Relaxed crystal structures

Li6Pt2Sn (R-3m), relaxed in r2SCAN:
{"group": "R-3m", "cell": {"a": 7.562, "c": 8.02}, "sites": [["Li", "18f", 0.3261, 0, 0], ["Pt", "6c", 0, 0, 0.1631], ["Sn", "3b", 0, 0, 0.5]]}

LiPtGa (P63/mmc), relaxed in r2SCAN:
{"group": "P6_3/mmc", "cell": {"a": 4.141, "c": 5.404}, "sites": [["Li", "2c", "1/3", "2/3", 0.25], ["Pt", "2a", 0, 0, 0], ["Ga", "2d", "1/3", "2/3", 0.75]]}

LiPtIn (P-6m2), relaxed in r2SCAN:
{"group": "P-6m2", "cell": {"a": 4.395, "c": 2.869}, "sites": [["Li", "1a", 0, 0, 0], ["Pt", "1c", "1/3", "2/3", 0], ["In", "1f", "2/3", "1/3", 0.5]]}

Li3Pt (Fm-3m), relaxed in r2SCAN:
{"group": "Fm-3m", "cell": {"a": 6.035}, "sites": [["Li", "4a", 0, 0, 0], ["Li", "8c", 0.25, 0.25, 0.25], ["Pt", "4b", 0.5, 0.5, 0.5]]}

Li5PtZn2 (Pbam), relaxed in r2SCAN:
{"group": "Pbam", "cell": {"a": 5.467, "b": 10.882, "c": 3.975}, "sites": [["Li", "2a", 0, 0, 0], ["Li", "4g", 0.0349, 0.2546, 0], ["Li", "4h", 0.2611, 0.3745, 0.5], ["Pt", "2c", 0, 0.5, 0], ["Zn", "4h", 0.2133, 0.6118, 0.5]]}
